Relaxed structures: F-43m BN(100) on Pbcn BiVO4(010)

4 cells of BN(100) on 1 of BiVO4(010), with [01-1] along [100]; the film is strained by +2.9% and −1.8% in the plane and −0.2% along its normal. The learned potential PET-MAD placed the film on the substrate, for up to three pairs of terminations. DFT then relaxed up to 6 Å on each side of the interface, with the rest of the substrate held and the rest of the film rigid, and the same atoms of each slab alone.

The strained slab of F-43m BN(100) alone (32 B and 32 N atoms), relaxed in r2SCAN+rVV10:
64
Lattice="5.0138 0 0 0 5.2567 0 0 0 28" pbc="T T F"
N 1.605 0.947 6.839
N 4.112 3.575 6.839
B 1.605 1.957 7.745
B 4.112 2.565 7.745
B 4.112 4.586 7.746
B 1.605 5.193 7.745
N 0.351 2.26 8.589
N 2.858 2.26 8.589
N 0.352 4.889 8.589
N 2.858 4.889 8.589
B 0.333 0.946 9.495
B 2.876 0.946 9.495
B 0.37 3.575 9.495
B 2.84 3.574 9.495
N 1.605 0.947 10.397
N 4.112 0.947 10.405
N 1.605 3.575 10.405
N 4.112 3.575 10.397
B 1.605 2.261 11.293
B 4.112 2.261 11.293
B 1.605 4.889 11.293
B 4.112 4.889 11.293
N 0.351 2.261 12.197
N 2.858 2.261 12.197
N 0.351 4.889 12.197
N 2.858 4.889 12.197
B 0.351 0.947 13.095
B 2.858 0.947 13.095
B 0.351 3.575 13.095
B 2.858 3.575 13.095
N 1.605 0.947 13.998
N 4.112 0.947 13.998
N 1.605 3.575 13.998
N 4.112 3.575 13.998
B 1.605 2.261 14.896
B 4.112 2.261 14.896
B 1.605 4.889 14.896
B 4.112 4.889 14.896
N 0.351 2.261 15.8
N 2.858 2.261 15.8
N 0.351 4.889 15.8
N 2.858 4.889 15.8
B 0.351 0.947 16.698
B 2.858 0.947 16.698
B 0.351 3.575 16.698
B 2.858 3.575 16.698
N 1.604 0.947 17.601
N 4.111 0.947 17.605
N 1.604 3.575 17.605
N 4.111 3.575 17.601
B 1.605 2.242 18.481
B 4.111 2.281 18.482
B 1.604 4.91 18.482
B 4.112 4.87 18.481
N 0.351 2.261 19.406
N 2.857 2.261 19.406
N 0.35 4.889 19.406
N 2.857 4.889 19.406
B 0.079 0.948 20.222
B 3.125 0.947 20.222
B 0.618 3.575 20.222
B 2.586 3.576 20.222
N 4.109 0.949 21.18
N 1.603 3.577 21.18

The interface (32 B, 8 Bi, 32 N, 32 O and 8 V atoms), relaxed in r2SCAN+rVV10:
112
Lattice="5.0138 0 0 0 5.2567 0 0 0 51.2" pbc="T T F"
O 3.266 0.197 6.839
O 1.741 2.43 6.845
V 2.506 1.311 7.795
Bi 0.001 3.939 7.814
O 1.23 0.415 8.712
O 3.788 2.207 8.707
O 1.199 3.08 9.558
O 3.816 4.799 9.556
V 2.506 3.944 10.396
Bi 0 1.316 10.505
O 3.222 2.84 11.429
O 1.792 5.048 11.43
O 4.276 0.214 12.785
O 0.737 2.415 12.785
Bi 2.507 3.942 13.68
V 0 1.314 13.832
O 1.279 0.438 14.688
O 3.735 2.19 14.688
O 1.279 3.066 15.498
O 3.735 4.819 15.498
V 0 3.942 16.353
Bi 2.507 1.314 16.506
O 4.276 2.842 17.401
O 0.737 5.043 17.401
O 3.244 0.214 18.747
O 1.769 2.415 18.747
Bi 0 3.942 19.642
V 2.507 1.314 19.795
O 1.228 0.438 20.651
O 3.786 2.19 20.651
O 1.228 3.066 21.46
O 3.786 4.819 21.46
V 2.507 3.942 22.316
Bi 0 1.314 22.468
O 3.244 2.842 23.363
O 1.769 5.043 23.363
O 4.209 0.302 24.699
O 0.714 2.428 24.791
Bi 2.614 3.984 25.502
V 0.025 1.294 25.816
O 1.43 0.4 26.507
O 3.906 2.308 26.813
O 3.922 4.926 27.211
O 1.328 2.923 27.583
V 4.911 3.756 28.118
Bi 2.535 1.158 28.345
O 3.63 3.103 29.299
O 0.728 5.049 29.275
B 0.822 0.096 30.622
B 3.501 2.966 30.662
N 2.07 0.25 31.383
N 2.254 2.871 31.409
N 4.696 0.243 31.473
N 4.647 2.876 31.503
B 2.161 1.557 32.267
B 4.675 1.555 32.317
B 2.164 4.188 32.277
B 4.67 4.188 32.336
N 3.41 1.543 33.226
N 0.92 1.569 33.227
N 0.92 4.18 33.229
N 3.407 4.203 33.231
B 0.918 0.248 34.114
B 3.413 0.247 34.118
B 0.916 2.873 34.117
B 3.411 2.871 34.113
N 2.164 0.246 35.023
N 4.671 0.246 35.023
N 2.164 2.874 35.023
N 4.671 2.874 35.023
B 2.164 1.56 35.921
B 4.671 1.56 35.921
B 2.164 4.188 35.921
B 4.671 4.188 35.921
N 0.911 1.56 36.825
N 3.418 1.56 36.825
N 0.911 4.188 36.825
N 3.418 4.188 36.825
B 0.911 0.246 37.723
B 3.418 0.246 37.723
B 0.911 2.874 37.723
B 3.418 2.874 37.723
N 2.164 0.246 38.626
N 4.671 0.246 38.626
N 2.164 2.874 38.626
N 4.671 2.874 38.626
B 2.164 1.56 39.524
B 4.671 1.56 39.524
B 2.164 4.188 39.524
B 4.671 4.188 39.524
N 0.911 1.56 40.428
N 3.418 1.56 40.428
N 0.911 4.188 40.428
N 3.418 4.188 40.428
B 0.911 0.246 41.305
B 3.418 0.246 41.311
B 0.912 2.875 41.311
B 3.418 2.874 41.305
N 2.148 0.246 42.219
N 4.688 0.245 42.219
N 2.181 2.874 42.219
N 4.654 2.874 42.219
B 2.165 1.562 43.12
B 4.671 1.56 43.12
B 2.164 4.189 43.12
B 4.672 4.19 43.12
N 3.416 1.528 44.033
N 0.91 1.595 44.036
N 0.909 4.156 44.033
N 3.417 4.224 44.036
B 3.416 0.248 44.397
B 0.909 2.877 44.397

The strained slab of F-43m BN(100) alone (32 B and 32 N atoms), relaxed in r2SCAN+rVV10:
64
Lattice="5.0138 0 0 0 5.2567 0 0 0 26.88" pbc="T T F"
B 0.914 0.261 6.734
B 3.421 2.889 6.734
N 2.17 0.261 7.141
N 4.671 0.261 7.141
N 2.164 2.889 7.14
N 4.677 2.889 7.141
B 2.167 1.575 8.034
B 4.674 1.575 8.034
B 2.167 4.203 8.034
B 4.674 4.203 8.034
N 0.914 1.587 8.95
N 3.421 1.563 8.95
N 0.914 4.191 8.95
N 3.421 4.215 8.95
B 0.914 0.261 9.841
B 3.421 0.261 9.841
B 0.914 2.889 9.841
B 3.42 2.889 9.842
N 2.167 0.261 10.747
N 4.674 0.261 10.747
N 2.167 2.889 10.747
N 4.674 2.889 10.747
B 2.167 1.575 11.645
B 4.674 1.575 11.645
B 2.167 4.203 11.645
B 4.674 4.203 11.645
N 0.913 1.575 12.549
N 3.42 1.575 12.549
N 0.913 4.203 12.549
N 3.42 4.203 12.549
B 0.914 0.261 13.446
B 3.421 0.261 13.446
B 0.914 2.889 13.446
B 3.421 2.889 13.446
N 2.167 0.261 14.35
N 4.674 0.261 14.35
N 2.167 2.889 14.35
N 4.674 2.889 14.35
B 2.167 1.575 15.248
B 4.674 1.575 15.248
B 2.167 4.203 15.248
B 4.674 4.203 15.248
N 0.913 1.575 16.151
N 3.42 1.575 16.151
N 0.913 4.203 16.151
N 3.42 4.203 16.151
B 0.914 0.261 17.029
B 3.421 0.261 17.034
B 0.914 2.89 17.034
B 3.421 2.889 17.029
N 2.15 0.261 17.943
N 4.69 0.26 17.943
N 2.184 2.889 17.943
N 4.657 2.889 17.943
B 2.167 1.577 18.843
B 4.674 1.575 18.844
B 2.167 4.204 18.844
B 4.674 4.205 18.843
N 3.419 1.543 19.756
N 0.912 1.61 19.76
N 0.912 4.171 19.756
N 3.419 4.239 19.76
B 3.418 0.263 20.121
B 0.911 2.892 20.121
